Relaxed structures from a DFT study of gaseous Mo(NMe2)2; name: bis(dimethylamido)molybdenum

They can include metastable forms and fragments. An ion may have rearranged or come apart. Learned potentials proposed many of the starting structures.

The neutral form of Mo(NMe2)2 (4 C, 12 H, 1 Mo and 2 N atoms, quintet), relaxed in ωB97X-D3(BJ):
19
pbc="F F F"
Mo 0.691 0.771 0.291
C -2.122 1.843 0.058
N -1.122 1.224 0.909
C -1.708 0.682 2.122
H -2.603 2.701 0.565
H -2.925 1.132 -0.224
H -1.663 2.221 -0.87
H -0.938 0.191 2.74
H -2.497 -0.066 1.905
H -2.167 1.48 2.736
C 1.668 -0.729 -2.14
N 1.638 -0.647 -0.691
C 2.082 -1.885 -0.073
H 1.3 0.208 -2.59
H 1.041 -1.559 -2.523
H 2.698 -0.894 -2.511
H 3.134 -2.109 -0.338
H 2.025 -1.813 1.025
H 1.468 -2.751 -0.391

The cation of Mo(NMe2)2 (4 C, 12 H, 1 Mo and 2 N atoms, charge +1, quartet), relaxed in ωB97X-D3(BJ):
19
pbc="F F F"
Mo 0.152 -0.429 -0.651
C -0.196 2.626 -0.204
N 0.041 1.403 -0.949
C 0.279 1.521 -2.387
H 0.672 3.299 -0.289
H -1.088 3.144 -0.594
H -0.359 2.386 0.855
H 0.448 0.506 -2.828
H -0.59 1.948 -2.912
H 1.184 2.11 -2.604
C 0.179 -2.804 0.441
N -0.033 -1.433 0.903
C -0.301 -1.233 2.315
H 1.061 -3.264 0.915
H 0.375 -2.807 -0.661
H -0.711 -3.432 0.602
H -0.439 -0.162 2.516
H -1.217 -1.773 2.61
H 0.541 -1.605 2.921

The anion of Mo(NMe2)2 (4 C, 12 H, 1 Mo and 2 N atoms, charge -1, quartet), relaxed in ωB97X-D3(BJ):
19
pbc="F F F"
Mo -0.054 -0.609 0.056
C -0.94 -0.151 -2.85
N -1.331 -0.267 -1.465
C -2.711 0.123 -1.298
H 0.117 -0.433 -2.978
H -1.063 0.887 -3.238
H -1.546 -0.814 -3.509
H -3.008 0.048 -0.24
H -3.4 -0.525 -1.887
H -2.896 1.172 -1.629
C 0.944 0.2 2.846
N 1.289 -0.226 1.509
C 2.713 -0.113 1.297
H 1.246 1.255 3.043
H 1.44 -0.426 3.622
H -0.143 0.128 3.006
H 3.288 -0.757 2.001
H 2.977 -0.422 0.273
H 3.08 0.93 1.442
